Relaxed structures: Sr2OPo

In Sr2OPo, every Sr atom was replaced by Ca or Ba. Each began in the structure of Sr2OPo, and the atoms and the lattice relaxed within its symmetry.

Sr2OPo (P4/nmm), relaxed in GAM (VASP):
{"group": "P4/nmm", "origin": 2, "cell": {"a": 4.934, "c": 9.936}, "sites": [["O", "2c", 0.25, 0.25, 0.9221], ["Po", "2c", 0.25, 0.25, 0.3127], ["Sr", "2a", 0.25, 0.75, 0], ["Sr", "2c", 0.25, 0.25, 0.6805]]}

Sr2OPo (P4/nmm), relaxed in r2SCAN+D4 (our DFT code):
{"group": "P4/nmm", "origin": 2, "cell": {"a": 4.825, "c": 9.617}, "sites": [["O", "2c", 0.25, 0.25, 0.9198], ["Po", "2c", 0.25, 0.25, 0.3081], ["Sr", "2a", 0.25, 0.75, 0], ["Sr", "2c", 0.25, 0.25, 0.6744]]}

Sr2OPo (P4/nmm), relaxed in LDA (SIESTA):
{"group": "P4/nmm", "origin": 2, "cell": {"a": 4.729, "c": 9.393}, "sites": [["O", "2c", 0.25, 0.25, 0.9195], ["Po", "2c", 0.25, 0.25, 0.3069], ["Sr", "2a", 0.25, 0.75, 0], ["Sr", "2c", 0.25, 0.25, 0.6718]]}

Ca2OPo (P4/nmm), relaxed in GAM (VASP):
{"group": "P4/nmm", "origin": 2, "cell": {"a": 4.647, "c": 9.456}, "sites": [["Ca", "2a", 0.25, 0.75, 0], ["Ca", "2c", 0.25, 0.25, 0.6888], ["O", "2c", 0.25, 0.25, 0.927], ["Po", "2c", 0.25, 0.25, 0.3185]]}

Ca2OPo (P4/nmm), relaxed in LDA (SIESTA):
{"group": "P4/nmm", "origin": 2, "cell": {"a": 4.473, "c": 8.91}, "sites": [["Ca", "2a", 0.25, 0.75, 0], ["Ca", "2c", 0.25, 0.25, 0.6791], ["O", "2c", 0.25, 0.25, 0.9249], ["Po", "2c", 0.25, 0.25, 0.3143]]}

Ba2OPo (P4/nmm), relaxed in r2SCAN+D4 (our DFT code):
{"group": "P4/nmm", "origin": 2, "cell": {"a": 5.109, "c": 10.14}, "sites": [["Ba", "2a", 0.25, 0.75, 0], ["Ba", "2c", 0.25, 0.25, 0.6716], ["O", "2c", 0.25, 0.25, 0.9129], ["Po", "2c", 0.25, 0.25, 0.2993]]}

Ba2OPo (P4/nmm), relaxed in HSE06 (our DFT code):
{"group": "P4/nmm", "origin": 2, "cell": {"a": 5.114, "c": 10.165}, "sites": [["Ba", "2a", 0.25, 0.75, 0], ["Ba", "2c", 0.25, 0.25, 0.6735], ["O", "2c", 0.25, 0.25, 0.9136], ["Po", "2c", 0.25, 0.25, 0.3002]]}

Ba2OPo (P4/nmm), relaxed in LDA (SIESTA):
{"group": "P4/nmm", "origin": 2, "cell": {"a": 4.988, "c": 9.918}, "sites": [["Ba", "2a", 0.25, 0.75, 0], ["Ba", "2c", 0.25, 0.25, 0.6678], ["O", "2c", 0.25, 0.25, 0.9123], ["Po", "2c", 0.25, 0.25, 0.2972]]}
